Relaxed point defects in Zn2TeSe (I-42d)

Each is one defect in a periodic cell, named by the atoms that it adds and removes. Nearby atoms may have rearranged, and its site needn't be the most stable one. Unless it was free, the lattice is the bulk crystal's, which may come from another functional.

One Se vacancy (Se11Te12Zn24, charge +2), loosely relaxed in r2SCAN:
47
Lattice="2.9444 -8.8333 -5.8867 2.9444 8.8333 -5.8867 8.8333 -2.9444 5.8867" pbc="T T T"
Te 5.828 -2.953 -8.877
Zn 7.718 -1.681 -7.773
Zn 4.033 1.678 -7.784
Zn 4.447 -4.607 -7.35
Se 5.888 -5.921 -5.892
Te 2.962 2.931 -5.857
Te 8.779 -2.932 -5.84
Zn 4.542 -7.401 -4.468
Zn 13.098 -4.39 -4.476
Zn 10.436 -1.432 -4.496
Zn 4.567 4.456 -4.456
Zn 7.18 -4.484 -4.408
Zn 4.207 -1.855 -4.026
Zn 7.578 1.852 -3.987
Se 5.948 -8.802 -3.007
Te 2.993 -5.874 -2.976
Se 11.688 -2.981 -3.019
Te 8.836 -5.884 -2.939
Se 5.916 -3.022 -2.867
Te 2.934 0.045 -2.923
Te 8.868 -0.044 -2.905
Se 11.789 2.918 -2.942
Se 5.848 3.033 -2.882
Zn 10.308 -10.159 -1.511
Zn 7.406 -7.527 -1.475
Zn 10.249 -4.244 -1.456
Zn 1.443 -1.604 -1.477
Zn 4.387 -4.297 -1.383
Zn 7.346 -1.607 -1.421
Zn 4.449 1.603 -1.444
Zn 10.328 1.623 -1.433
Zn 7.369 4.335 -1.415
Te 11.779 -5.89 -0.063
Se 8.856 -8.837 -0.021
Te 5.919 -5.914 -0.014
Se 2.936 -2.914 -0.005
Se 8.816 -2.946 0.023
Te 5.926 0.025 0.004
Se 8.828 2.949 -0.009
Zn 10.164 -7.351 1.438
Zn 4.334 -1.47 1.425
Zn 7.514 -4.428 1.497
Zn 10.129 -1.478 1.466
Zn 7.529 1.491 1.488
Te 5.886 -2.946 2.938
Se 8.849 0.004 2.94
Te 8.815 -2.941 5.863

One Se vacancy (Se11Te12Zn24, charge -2), relaxed in r2SCAN:
47
Lattice="2.9444 -8.8333 -5.8867 2.9444 8.8333 -5.8867 8.8333 -2.9444 5.8867" pbc="T T T"
Te 5.899 -2.984 -8.934
Zn 4.961 0.808 -7.465
Zn 6.785 -0.842 -7.45
Zn 4.424 -4.452 -7.347
Te 8.65 -2.725 -6.011
Te 3.121 2.699 -5.979
Se 5.906 -5.808 -5.869
Te 14.699 -2.918 -5.879
Se 5.871 5.852 -5.891
Te 3.169 -2.72 -5.8
Te 8.64 2.733 -5.791
Zn 13.065 -4.471 -4.458
Zn 10.416 -1.475 -4.484
Zn 4.589 -7.303 -4.427
Zn 7.257 -4.284 -4.405
Zn 4.54 4.296 -4.449
Zn 5.031 -0.939 -4.315
Zn 6.708 0.843 -4.343
Se 5.868 -8.827 -2.983
Te 2.942 -5.852 -2.991
Se 11.781 -2.943 -3.036
Te 8.836 -5.826 -2.924
Se 5.904 -2.938 -2.852
Te 2.903 0.016 -2.866
Te 8.878 -0.048 -2.898
Se 5.892 2.915 -2.918
Se 11.776 2.908 -2.929
Te 8.808 5.889 -2.948
Zn 10.302 -10.139 -1.497
Zn 7.3 -7.458 -1.492
Zn 10.4 -4.25 -1.461
Zn 4.385 1.667 -1.456
Zn 4.45 -4.345 -1.444
Zn 7.441 -1.672 -1.417
Zn 1.441 -1.611 -1.443
Zn 10.398 1.471 -1.428
Zn 7.247 4.35 -1.449
Se 8.808 2.913 -0.067
Se 8.863 -8.759 -0.029
Te 5.899 -0.001 -0.002
Se 8.832 -3.031 0.084
Zn 10.285 -7.241 1.406
Zn 4.245 -1.467 1.446
Zn 7.386 -4.555 1.467
Zn 10.205 -1.459 1.482
Zn 7.48 1.503 1.479
Se 8.849 0.045 2.946

One Se vacancy (Se11Te12Zn24, charge -1, atomic moments summing to 0.6 μB), relaxed in r2SCAN:
47
Lattice="2.9444 -8.8333 -5.8867 2.9444 8.8333 -5.8867 8.8333 -2.9444 5.8867" pbc="T T T"
Te 5.896 -2.928 -8.879
Se 8.781 0.016 -8.819
Zn 4.418 -4.464 -7.344
Zn 6.878 -0.906 -7.338
Zn 4.888 0.892 -7.346
Te 8.685 -2.767 -5.985
Te 3.089 2.761 -5.983
Se 5.906 -5.823 -5.874
Se 5.876 5.869 -5.89
Te 3.137 -2.778 -5.777
Te 8.66 2.768 -5.808
Zn 13.079 -4.449 -4.462
Zn 10.435 -1.488 -4.451
Zn 6.778 0.959 -4.459
Zn 4.59 -7.32 -4.439
Zn 7.253 -4.312 -4.401
Zn 4.983 -1.012 -4.433
Zn 4.53 4.343 -4.44
Te 2.955 -5.9 -2.955
Se 11.814 -2.955 -2.966
Se 5.875 2.895 -2.96
Te 8.838 -5.839 -2.922
Se 5.887 -2.904 -2.907
Te 8.82 -0.051 -2.935
Te 2.966 0.016 -2.929
Se 11.775 2.912 -2.95
Te 8.811 5.886 -2.948
Zn 10.309 -10.143 -1.497
Zn 7.32 -7.461 -1.474
Zn 4.44 -4.316 -1.457
Zn 1.478 -1.625 -1.494
Zn 10.349 1.518 -1.472
Zn 7.264 4.318 -1.475
Zn 10.384 -4.284 -1.437
Zn 7.393 -1.663 -1.412
Zn 4.396 1.657 -1.45
Se 8.806 2.921 -0.056
Se 8.858 -8.788 -0.015
Te 5.88 0 0.022
Se 8.83 -3.009 0.059
Zn 10.248 -7.305 1.439
Zn 7.409 -4.52 1.457
Zn 4.231 -1.461 1.484
Zn 10.205 -1.456 1.468
Zn 7.485 1.495 1.482
Se 8.86 0.038 2.942
Te 8.843 -2.933 5.859

One Te vacancy (Se12Te11Zn24, charge +2), relaxed in r2SCAN:
47
Lattice="2.9444 -8.8333 -5.8867 2.9444 8.8333 -5.8867 8.8333 -2.9444 5.8867" pbc="T T T"
Te 5.922 -2.925 -8.852
Se 8.865 -0.027 -8.823
Te 5.857 2.914 -8.843
Zn 4.4 -4.507 -7.334
Zn 7.338 -1.293 -7.333
Zn 4.427 1.293 -7.322
Se 5.912 -5.861 -5.927
Te 2.945 -2.899 -5.887
Te 8.814 -2.923 -5.9
Se 5.894 0.008 -5.862
Se 11.775 0.001 -5.859
Te 8.835 2.941 -5.868
Se 5.896 5.86 -5.852
Zn 7.23 -4.379 -4.41
Zn 10.394 -1.474 -4.423
Zn 4.558 -1.445 -4.4
Zn 7.229 1.477 -4.396
Zn 4.533 4.36 -4.43
Zn 4.911 -7.038 -4.114
Zn 12.779 -4.734 -4.124
Te 8.829 -5.889 -2.957
Se 11.767 -2.918 -2.953
Se 11.771 2.919 -2.956
Se 5.863 -2.95 -2.945
Te 2.908 0.041 -2.926
Te 8.829 -0.001 -2.939
Se 5.886 2.947 -2.942
Te 8.851 5.845 -2.931
Zn 9.991 -9.83 -1.796
Zn 1.787 -1.935 -1.767
Zn 4.432 -4.303 -1.462
Zn 10.28 -4.262 -1.488
Zn 7.345 -1.621 -1.493
Zn 4.453 1.605 -1.469
Zn 10.334 1.558 -1.473
Zn 7.306 4.293 -1.455
Zn 7.365 -7.475 -1.444
Se 8.832 2.931 -0.059
Se 8.819 -2.944 -0.026
Te 5.901 -0.005 -0.012
Te 11.78 -0.029 -0.008
Zn 10.198 -7.339 1.428
Zn 7.534 -4.412 1.434
Zn 4.323 -1.471 1.447
Zn 10.137 -1.492 1.424
Zn 7.494 1.479 1.437
Se 8.867 0.022 2.925

One Te vacancy (Se12Te11Zn24, charge -2), relaxed in r2SCAN:
47
Lattice="2.9444 -8.8333 -5.8867 2.9444 8.8333 -5.8867 8.8333 -2.9444 5.8867" pbc="T T T"
Te 5.83 -2.736 -9.044
Zn 4.407 -4.466 -7.57
Zn 7.373 -1.337 -7.412
Zn 4.416 1.323 -7.437
Zn 13.078 -2.293 -6.366
Se 5.879 -5.781 -6.015
Te 8.845 -2.957 -5.924
Se 5.864 -0.026 -5.909
Se 11.84 -0.079 -5.848
Zn 4.57 -7.671 -4.831
Zn 13.109 -4.096 -4.774
Zn 7.214 -4.437 -4.464
Zn 7.201 1.484 -4.47
Zn 4.523 4.505 -4.486
Zn 4.483 -1.466 -4.411
Zn 10.41 -1.44 -4.386
Te 3.022 -6.071 -3.136
Te 8.838 -5.899 -2.97
Se 5.864 -2.963 -2.976
Se 5.87 2.995 -3.025
Se 5.943 -8.842 -2.928
Se 11.705 -2.96 -2.92
Te 2.878 0.03 -2.938
Te 8.771 0.011 -2.946
Zn 4.362 -4.358 -1.572
Zn 4.392 1.676 -1.558
Zn 10.334 1.664 -1.57
Zn 7.448 -7.577 -1.467
Zn 7.299 -1.613 -1.451
Zn 7.396 4.255 -1.543
Zn 10.256 -4.263 -1.44
Zn 1.76 -0.656 -0.539
Te 11.799 0.016 -0.077
Te 5.909 -5.911 -0.048
Te 11.765 -5.909 -0.028
Se 2.965 -2.903 -0.044
Se 8.787 -2.928 0.016
Te 5.833 0.026 -0.002
Se 8.812 2.897 -0.045
Zn 10.137 -7.379 1.529
Zn 7.532 -4.508 1.514
Zn 4.332 -1.552 1.546
Zn 10.145 -1.373 1.466
Zn 7.565 1.41 1.478
Se 8.922 -5.846 2.985
Te 6.02 -2.947 3.01
Se 8.803 -0.048 2.976

One Te vacancy (Se12Te11Zn24, charge +1, atomic moments summing to 0.4 μB), loosely relaxed in r2SCAN:
47
Lattice="2.9444 -8.8333 -5.8867 2.9444 8.8333 -5.8867 8.8333 -2.9444 5.8867" pbc="T T T"
Te 5.864 -2.875 -8.902
Se 8.85 -0.032 -8.807
Te 5.857 2.922 -8.841
Zn 4.408 -4.491 -7.4
Zn 4.387 1.29 -7.358
Zn 7.319 -1.345 -7.342
Se 5.887 -5.864 -5.925
Te 8.829 -2.943 -5.896
Se 5.868 -0.002 -5.875
Se 11.778 -0.013 -5.851
Te 8.826 2.932 -5.876
Se 5.877 5.863 -5.841
Zn 13.201 -4.286 -4.606
Zn 7.226 -4.393 -4.409
Zn 4.535 -1.455 -4.394
Zn 10.425 -1.5 -4.393
Zn 7.213 1.456 -4.403
Zn 4.509 4.389 -4.379
Zn 4.83 -7.117 -4.172
Se 11.809 -2.966 -2.995
Te 8.831 -5.889 -2.949
Se 5.859 -2.952 -2.939
Te 2.891 0.024 -2.898
Te 8.827 -0.012 -2.945
Se 5.876 2.93 -2.943
Se 11.749 2.916 -2.937
Te 8.84 5.832 -2.932
Zn 10.127 -10.05 -1.599
Zn 1.64 -1.837 -1.631
Zn 7.382 -7.49 -1.451
Zn 4.41 -4.293 -1.461
Zn 10.313 -4.254 -1.508
Zn 7.344 -1.62 -1.482
Zn 4.445 1.601 -1.457
Zn 7.332 4.244 -1.454
Zn 10.269 1.589 -1.444
Te 11.779 -5.862 -0.01
Se 8.826 -2.945 -0.02
Te 5.891 -0.016 0.009
Te 11.772 -0.014 -0.003
Se 8.838 2.956 0.002
Zn 10.187 -7.336 1.442
Zn 7.52 -4.416 1.439
Zn 10.138 -1.477 1.448
Zn 4.306 -1.483 1.475
Zn 7.504 1.475 1.464
Se 8.832 -0.023 2.967

One Te vacancy (Se12Te11Zn24, charge -1, atomic moments summing to 0.6 μB), relaxed in r2SCAN:
47
Lattice="2.9444 -8.8333 -5.8867 2.9444 8.8333 -5.8867 8.8333 -2.9444 5.8867" pbc="T T T"
Te 5.822 -2.776 -9.016
Zn 4.376 -4.494 -7.538
Zn 7.336 -1.349 -7.399
Zn 4.412 1.336 -7.413
Zn 13.196 -2.197 -6.478
Se 5.846 -5.841 -5.994
Te 8.819 -2.967 -5.935
Se 11.84 -0.107 -5.872
Se 5.847 -0.019 -5.893
Zn 4.508 -7.637 -4.777
Zn 13.138 -4.132 -4.724
Zn 7.198 -4.446 -4.461
Zn 7.203 1.486 -4.466
Zn 4.53 4.501 -4.473
Zn 4.475 -1.478 -4.397
Zn 10.371 -1.429 -4.413
Te 3.004 -6.032 -3.103
Se 5.899 -8.87 -2.976
Te 8.833 -5.91 -2.983
Se 5.864 -2.961 -2.971
Se 11.744 -2.926 -2.988
Se 5.863 2.985 -3.017
Te 2.858 0.031 -2.895
Te 8.781 0.029 -2.942
Zn 10.358 1.667 -1.564
Zn 7.415 -7.577 -1.506
Zn 4.369 -4.321 -1.547
Zn 10.286 -4.274 -1.497
Zn 7.327 -1.619 -1.468
Zn 4.413 1.661 -1.538
Zn 7.372 4.25 -1.544
Zn 1.635 -0.737 -0.613
Te 11.795 0.016 -0.054
Te 5.913 -5.905 -0.046
Te 11.754 -5.905 -0.026
Se 2.959 -2.859 0
Se 8.827 -2.936 -0.015
Te 5.887 0.033 -0.002
Se 8.849 2.947 -0.046
Zn 10.12 -7.377 1.518
Zn 7.582 -4.51 1.494
Zn 4.386 -1.519 1.539
Zn 10.135 -1.38 1.474
Zn 7.594 1.431 1.496
Se 8.943 -5.837 2.999
Te 6.038 -2.975 3.027
Se 8.784 -0.071 2.997

One Zn vacancy (Se12Te12Zn23, charge -2), loosely relaxed in r2SCAN:
47
Lattice="2.9444 -8.8333 -5.8867 2.9444 8.8333 -5.8867 8.8333 -2.9444 5.8867" pbc="T T T"
Te 5.878 -2.924 -8.835
Zn 7.437 -1.318 -7.394
Zn 4.483 1.413 -7.423
Zn 4.491 -4.583 -7.326
Se 5.836 -5.942 -5.868
Te 8.837 -2.962 -5.87
Se 5.895 -0.005 -5.903
Se 11.8 -0.002 -5.863
Te 3.05 -8.747 -5.772
Zn 7.152 -4.471 -4.481
Zn 13.165 -4.364 -4.502
Zn 4.548 -1.472 -4.438
Zn 10.47 -1.487 -4.417
Zn 7.225 1.482 -4.449
Zn 4.539 4.442 -4.418
Se 5.84 -8.796 -2.962
Te 3.033 -5.961 -3.048
Te 8.831 -0.002 -2.953
Se 5.893 2.948 -2.962
Te 8.807 -5.895 -2.941
Se 5.871 -2.959 -2.95
Se 11.796 -2.95 -2.935
Te 2.948 -0.003 -2.937
Se 11.767 2.955 -2.924
Zn 7.339 -7.612 -1.504
Zn 4.317 -4.33 -1.52
Zn 10.309 -4.284 -1.486
Zn 7.332 -1.615 -1.479
Zn 10.298 1.617 -1.464
Zn 7.368 4.288 -1.489
Zn 10.369 -10.24 -1.391
Zn 1.399 -1.551 -1.401
Zn 4.371 1.694 -1.449
Te 5.901 -5.895 -0.033
Te 11.764 -5.903 -0.002
Se 2.94 -2.939 0.002
Se 8.823 -2.946 0
Te 5.863 -0.005 -0.006
Te 11.781 -0.004 -0.009
Se 8.818 2.938 0.004
Zn 7.477 -4.433 1.475
Zn 10.173 -1.469 1.487
Zn 4.209 -1.431 1.547
Zn 7.478 1.454 1.477
Zn 10.207 -7.4 1.575
Te 5.9 -2.927 2.944
Se 8.832 -0.005 2.954

One Zn vacancy (Se12Te12Zn23, charge -1, atomic moments summing to 0.7 μB), relaxed in r2SCAN:
47
Lattice="2.9444 -8.8333 -5.8867 2.9444 8.8333 -5.8867 8.8333 -2.9444 5.8867" pbc="T T T"
Te 5.877 -2.93 -8.834
Se 8.789 0.03 -8.833
Zn 7.429 -1.329 -7.394
Zn 4.464 1.347 -7.391
Zn 4.501 -4.595 -7.333
Te 8.839 -2.963 -5.869
Se 5.898 -0.022 -5.886
Se 11.795 -0.018 -5.872
Te 2.961 2.947 -5.906
Se 5.878 5.878 -5.899
Se 5.809 -5.947 -5.832
Te 3.045 -8.712 -5.737
Zn 7.159 -4.472 -4.486
Zn 13.163 -4.371 -4.498
Zn 4.538 -1.47 -4.421
Zn 10.462 -1.49 -4.413
Zn 7.215 1.483 -4.436
Zn 4.543 4.436 -4.41
Te 2.98 -5.971 -3.024
Se 5.882 -2.954 -2.954
Te 8.826 -0.002 -2.953
Te 8.806 -5.901 -2.942
Se 11.791 -2.961 -2.938
Te 2.938 0.01 -2.917
Se 5.886 2.949 -2.949
Se 11.79 2.944 -2.924
Zn 7.342 -7.598 -1.499
Zn 4.37 -4.322 -1.531
Zn 10.294 -4.283 -1.495
Zn 7.337 -1.612 -1.476
Zn 10.295 1.612 -1.473
Zn 7.365 4.29 -1.49
Zn 10.381 -10.226 -1.413
Zn 1.405 -1.543 -1.4
Zn 4.362 1.712 -1.432
Te 5.899 -5.897 -0.018
Te 11.781 -5.89 -0.02
Se 8.824 -2.946 0.003
Te 5.866 0.008 -0.008
Se 8.827 2.943 -0.004
Zn 10.202 -7.379 1.485
Zn 7.486 -4.429 1.474
Zn 10.175 -1.469 1.483
Zn 4.217 -1.428 1.504
Zn 7.487 1.464 1.469
Te 5.898 -2.92 2.948
Se 8.842 0.006 2.943

One interstitial Se atom (Se13Te12Zn24, charge -2), loosely relaxed in r2SCAN:
49
Lattice="2.9444 -8.8333 -5.8867 2.9444 8.8333 -5.8867 8.8333 -2.9444 5.8867" pbc="T T T"
Se 8.839 -0.018 -8.801
Te 5.828 2.988 -8.754
Te 5.974 -2.92 -8.491
Zn 4.469 1.131 -7.376
Zn 4.438 -4.59 -7.297
Zn 7.464 -1.302 -7.191
Te 2.956 -2.956 -5.881
Se 11.738 -0.02 -5.918
Te 8.732 2.892 -5.905
Te 2.973 -8.502 -5.846
Se 5.937 -5.887 -5.823
Te 8.92 -2.92 -5.804
Se 5.938 -0.032 -5.789
Zn 13.239 -4.543 -4.541
Zn 4.378 4.468 -4.529
Zn 7.267 -4.387 -4.41
Zn 4.515 -1.467 -4.374
Zn 4.576 -7.252 -4.298
Zn 10.536 -1.496 -4.342
Zn 7.171 1.502 -4.319
Se 11.852 -3.08 -3.01
Se 5.905 -2.944 -2.96
Se 5.754 2.96 -2.979
Te 8.778 -5.887 -2.867
Te 8.852 0.001 -2.944
Te 8.896 5.852 -2.877
Te 2.875 -0.094 -2.845
Zn 10.338 -10.056 -1.517
Zn 10.334 -4.273 -1.476
Zn 4.444 -4.247 -1.471
Zn 7.347 -1.581 -1.489
Zn 4.382 1.581 -1.469
Zn 10.343 1.576 -1.466
Zn 7.216 4.268 -1.523
Zn 7.304 -7.512 -1.429
Zn 1.346 -1.664 -1.365
Se 8.77 -2.973 -0.064
Te 11.77 -0.424 -0.019
Te 5.87 -0.015 0.014
Se 8.512 2.928 -0.038
Se 11.699 2.86 -0.015
Se 3.171 -2.939 0.07
Zn 7.412 -4.437 1.338
Zn 10.148 -7.391 1.391
Zn 10.115 -1.624 1.507
Zn 7.395 1.494 1.488
Zn 4.384 -1.507 1.553
Se 8.783 -5.89 2.629
Se 8.87 0.047 2.878

One interstitial Se atom (Se13Te12Zn24, charge -1, atomic moments summing to 0.7 μB), loosely relaxed in r2SCAN:
49
Lattice="2.9444 -8.8333 -5.8867 2.9444 8.8333 -5.8867 8.8333 -2.9444 5.8867" pbc="T T T"
Te 5.882 2.971 -8.732
Te 5.907 -2.931 -8.586
Zn 4.49 1.119 -7.425
Zn 4.374 -4.618 -7.325
Zn 7.452 -1.283 -7.305
Te 2.955 -8.489 -5.882
Se 5.929 -5.866 -5.869
Te 2.944 -2.954 -5.878
Te 8.867 -2.906 -5.862
Se 11.742 0.026 -5.868
Te 8.807 2.897 -5.852
Se 5.935 -0.056 -5.834
Se 2.864 5.823 -5.703
Zn 13.076 -4.41 -4.627
Zn 4.477 4.329 -4.571
Zn 7.26 -4.385 -4.425
Zn 4.524 -1.471 -4.377
Zn 10.477 -1.475 -4.374
Zn 7.193 1.466 -4.363
Zn 4.588 -7.238 -4.334
Se 5.911 -8.832 -2.955
Se 5.91 -2.951 -2.962
Se 11.796 -3.047 -3.017
Se 5.786 2.931 -2.992
Te 8.777 -5.889 -2.891
Te 2.885 -0.089 -2.856
Te 8.846 0.003 -2.926
Te 8.884 5.883 -2.87
Zn 7.201 4.3 -1.553
Zn 10.296 -10.005 -1.508
Zn 10.308 -4.285 -1.482
Zn 7.36 -1.612 -1.477
Zn 4.38 1.583 -1.485
Zn 7.313 -7.512 -1.435
Zn 4.506 -4.27 -1.447
Zn 10.315 1.537 -1.355
Zn 1.417 -1.633 -1.264
Te 11.782 -0.427 -0.064
Se 8.508 2.937 -0.087
Se 8.768 -3.011 -0.022
Te 5.875 -0.015 -0.011
Se 3.17 -2.969 0.054
Zn 10.185 -7.385 1.477
Zn 7.47 -4.46 1.479
Zn 10.121 -1.625 1.496
Zn 4.382 -1.501 1.522
Zn 7.393 1.498 1.468
Se 8.843 -5.912 2.858
Se 8.845 0.035 2.85

One interstitial Te atom (Se12Te13Zn24, charge -2), loosely relaxed in r2SCAN:
49
Lattice="2.9444 -8.8333 -5.8867 2.9444 8.8333 -5.8867 8.8333 -2.9444 5.8867" pbc="T T T"
Te 5.983 -2.979 -8.764
Zn 4.724 1.205 -7.578
Zn 7.449 -1.263 -7.44
Zn 4.684 -4.416 -7.04
Te 3.313 2.792 -6.193
Te 8.891 -2.773 -5.878
Se 5.997 -0.017 -5.885
Te 3 -2.849 -5.788
Se 11.734 0.059 -5.828
Se 6.322 -5.759 -5.728
Zn 4.327 -7.131 -5.049
Zn 4.534 4.403 -4.557
Zn 7.284 1.521 -4.438
Zn 12.921 -4.755 -4.33
Zn 7.469 -4.269 -4.256
Zn 4.577 -1.361 -4.348
Zn 10.492 -1.41 -4.337
Se 5.827 -8.715 -3.058
Te 3.058 -5.871 -3.136
Se 5.942 3.063 -3.06
Se 11.838 -2.985 -2.969
Te 2.905 0.068 -2.953
Se 5.918 -2.905 -2.948
Te 8.83 0.025 -2.897
Se 11.677 2.881 -2.897
Te 8.891 -5.909 -2.839
Zn 7.298 4.67 -1.737
Zn 4.411 1.793 -1.632
Zn 7.295 -7.559 -1.505
Zn 4.427 -4.285 -1.541
Zn 10.422 -4.294 -1.482
Zn 1.387 -1.642 -1.535
Zn 7.369 -1.599 -1.464
Se 12.371 -9.407 -1.39
Zn 10.223 -10.349 -1.159
Zn 9.921 1.308 -0.885
Se 8.519 3.284 -0.257
Te 5.729 0.022 -0.22
Se 8.835 -3.042 -0.113
Se 2.963 -2.93 -0.082
Te 5.918 -5.846 -0.032
Te 11.623 5.463 0.175
Zn 10.397 -1.623 1.108
Zn 7.11 1.737 1.087
Zn 4.19 -1.342 1.395
Zn 10.14 -7.273 1.519
Zn 7.569 -4.435 1.505
Te 9.286 0.599 1.571
Te 5.986 -2.701 2.769

One interstitial Te atom (Se12Te13Zn24, charge -1, atomic moments summing to 0.6 μB), loosely relaxed in r2SCAN:
49
Lattice="2.9444 -8.8333 -5.8867 2.9444 8.8333 -5.8867 8.8333 -2.9444 5.8867" pbc="T T T"
Te 5.992 -2.993 -8.696
Zn 4.584 1.324 -7.548
Zn 7.442 -1.254 -7.42
Zn 4.691 -4.462 -6.964
Te 3.121 2.95 -6.156
Te 8.922 -2.838 -5.925
Se 5.94 0.04 -5.938
Te 2.99 -2.842 -5.83
Se 11.707 0.06 -5.843
Se 6.319 -5.82 -5.697
Zn 4.496 -7.296 -4.79
Zn 7.265 1.522 -4.491
Zn 4.526 4.45 -4.519
Zn 10.461 -1.433 -4.372
Zn 4.552 -1.324 -4.396
Zn 12.947 -4.8 -4.264
Zn 7.433 -4.238 -4.286
Te 3.042 -5.865 -3.112
Se 5.92 3.022 -3.074
Se 5.86 -8.734 -3.045
Se 11.82 -2.975 -2.984
Se 5.887 -2.872 -2.987
Te 8.82 0.04 -2.959
Te 2.863 0.114 -3.017
Te 8.887 -5.875 -2.907
Zn 7.362 4.473 -1.684
Zn 4.429 -4.266 -1.552
Zn 4.392 1.753 -1.635
Zn 7.339 -7.506 -1.535
Zn 10.395 -4.287 -1.517
Zn 1.443 -1.575 -1.499
Zn 7.358 -1.579 -1.512
Zn 10.295 1.664 -1.506
Se 12.35 -9.495 -1.252
Zn 10.182 -10.398 -1.084
Se 8.815 -3.001 -0.152
Te 5.719 -0.021 -0.229
Se 8.691 3.055 -0.237
Te 5.924 -5.84 -0.061
Se 2.969 -2.928 -0.074
Te 11.651 5.443 0.244
Zn 10.252 -1.509 1.105
Zn 7.117 1.637 1.081
Zn 10.192 -7.319 1.43
Zn 7.518 -4.373 1.438
Zn 4.226 -1.388 1.418
Te 9.119 0.539 2.098
Te 5.974 -2.761 2.841
Se 8.834 -5.856 2.88

One interstitial Zn atom (Se12Te12Zn25, charge +2), relaxed in r2SCAN:
49
Lattice="2.9444 -8.8333 -5.8867 2.9444 8.8333 -5.8867 8.8333 -2.9444 5.8867" pbc="T T T"
Se 8.827 -0.021 -8.853
Te 5.923 -2.961 -8.807
Zn 4.543 1.197 -7.506
Zn 4.412 -4.599 -7.255
Zn 7.485 -1.234 -7.244
Se 5.894 -5.935 -5.879
Te 8.832 -2.98 -5.871
Se 5.877 -0.021 -5.879
Se 11.741 0.004 -5.892
Zn 4.638 4.407 -4.454
Zn 4.538 -7.373 -4.409
Zn 7.181 -4.439 -4.409
Zn 13.126 -4.341 -4.426
Zn 4.546 -1.517 -4.419
Zn 10.43 -1.461 -4.421
Zn 7.236 1.481 -4.443
Te 2.937 -5.879 -2.966
Se 5.864 -2.977 -2.958
Se 11.753 -2.957 -2.959
Te 2.95 -0.023 -2.963
Te 8.802 -0.02 -2.973
Se 5.871 2.905 -2.962
Te 8.805 -5.883 -2.941
Zn 10.296 1.608 -1.623
Zn 7.257 4.363 -1.606
Zn 7.344 -7.511 -1.504
Zn 4.409 -4.287 -1.468
Zn 10.302 -4.299 -1.487
Zn 7.345 -1.652 -1.521
Zn 1.467 -1.63 -1.51
Zn 4.397 1.589 -1.487
Zn 10.162 -10.28 -1.36
Se 8.81 -2.975 -0.055
Te 5.864 -0.054 -0.056
Te 11.801 -0.02 -0.071
Te 5.884 -5.908 -0.034
Te 11.765 -5.904 -0.013
Se 2.937 -2.938 -0.03
Te 0.025 -0.012 -0.026
Se 8.84 2.919 -0.003
Zn 10.152 -7.376 1.448
Zn 7.508 -4.455 1.413
Zn 10.168 -1.612 1.42
Zn 4.26 -1.484 1.448
Zn 7.32 1.439 1.454
Zn 10.215 1.427 1.471
Se 8.84 -5.886 2.9
Te 5.9 -2.964 2.886
Se 8.827 -0.046 2.911

One interstitial Zn atom (Se12Te12Zn25, charge +1, atomic moments summing to 0.6 μB), relaxed in r2SCAN:
49
Lattice="2.9444 -8.8333 -5.8867 2.9444 8.8333 -5.8867 8.8333 -2.9444 5.8867" pbc="T T T"
Te 5.945 -2.922 -8.761
Zn 4.526 1.231 -7.48
Zn 4.404 -4.604 -7.294
Zn 7.478 -1.256 -7.269
Se 5.896 -5.931 -5.892
Te 8.843 -2.971 -5.876
Se 5.895 -0.017 -5.89
Se 11.74 -0.007 -5.88
Te 2.959 8.785 -5.895
Zn 4.566 4.405 -4.461
Zn 4.548 -7.383 -4.429
Zn 7.199 -4.433 -4.427
Zn 13.117 -4.402 -4.423
Zn 4.559 -1.502 -4.434
Zn 10.436 -1.477 -4.412
Zn 7.221 1.481 -4.438
Se 5.899 -8.838 -2.966
Te 2.955 -5.889 -2.986
Te 8.827 -5.892 -2.956
Se 5.871 -2.976 -2.961
Se 11.772 -2.973 -2.961
Te 2.944 -0.024 -2.967
Te 8.807 -0.016 -2.966
Se 5.846 2.923 -2.991
Zn 10.291 1.605 -1.561
Zn 7.267 4.339 -1.599
Zn 7.358 -7.51 -1.498
Zn 4.403 -4.29 -1.476
Zn 10.307 -4.292 -1.487
Zn 1.466 -1.636 -1.507
Zn 7.347 -1.647 -1.508
Zn 4.405 1.601 -1.502
Zn 10.205 -10.266 -1.374
Te 11.818 -0.077 -0.099
Se 8.772 2.988 -0.083
Te 5.884 -5.907 -0.032
Te 11.769 -5.907 -0.011
Se 2.929 -2.952 -0.026
Se 8.812 -2.975 -0.036
Te 5.871 -0.033 -0.049
Zn 10.153 -7.38 1.449
Zn 7.491 -4.448 1.438
Zn 10.15 -1.562 1.445
Zn 4.26 -1.48 1.443
Zn 7.408 1.443 1.441
Zn 10.195 1.44 1.461
Se 8.832 -5.9 2.911
Te 5.884 -2.949 2.89
Se 8.772 -0.096 2.991

Se in place of one Zn atom (Se13Te12Zn23, charge +2), relaxed in r2SCAN:
48
Lattice="2.9444 -8.8333 -5.8867 2.9444 8.8333 -5.8867 8.8333 -2.9444 5.8867" pbc="T T T"
Te 5.913 -2.945 -8.873
Te 5.79 2.948 -8.781
Se 8.905 -0.196 -8.685
Zn 4.331 -4.466 -7.459
Zn 7.289 -1.422 -7.269
Zn 4.347 1.201 -7.287
Se 5.936 -5.713 -6.032
Te 8.848 -2.975 -5.877
Se 5.888 -0.021 -5.854
Se 11.767 -0.002 -5.875
Te 2.975 2.947 -5.906
Te 8.84 2.935 -5.862
Se 5.9 5.863 -5.898
Se 4.578 -7.336 -4.421
Zn 7.237 -4.373 -4.353
Zn 4.531 -1.461 -4.395
Zn 10.417 -1.464 -4.41
Zn 7.23 1.463 -4.393
Zn 4.586 4.385 -4.422
Zn 13.04 -4.458 -4.336
Te 2.931 0.042 -2.955
Te 8.809 -5.906 -2.948
Se 11.738 -2.953 -2.943
Se 5.872 -2.928 -2.943
Te 8.836 0.002 -2.937
Se 5.916 2.952 -2.94
Zn 10.251 -10.031 -1.553
Zn 10.26 -4.283 -1.478
Zn 1.561 -1.616 -1.501
Zn 7.35 -1.598 -1.475
Zn 4.459 1.597 -1.515
Zn 10.319 1.598 -1.481
Zn 7.38 4.277 -1.472
Zn 7.372 -7.478 -1.436
Zn 4.5 -4.261 -1.44
Te 11.773 -5.862 -0.007
Se 8.818 -2.936 -0.023
Te 5.878 0.008 0.003
Se 8.862 2.948 -0.017
Te 11.7 5.904 -0.044
Zn 10.121 -7.298 1.391
Zn 4.335 -1.532 1.442
Zn 10.154 -1.481 1.424
Zn 7.488 1.497 1.44
Zn 7.544 -4.412 1.459
Se 8.836 0.017 2.885
Se 8.861 -5.88 2.968
Te 5.94 -2.962 2.964
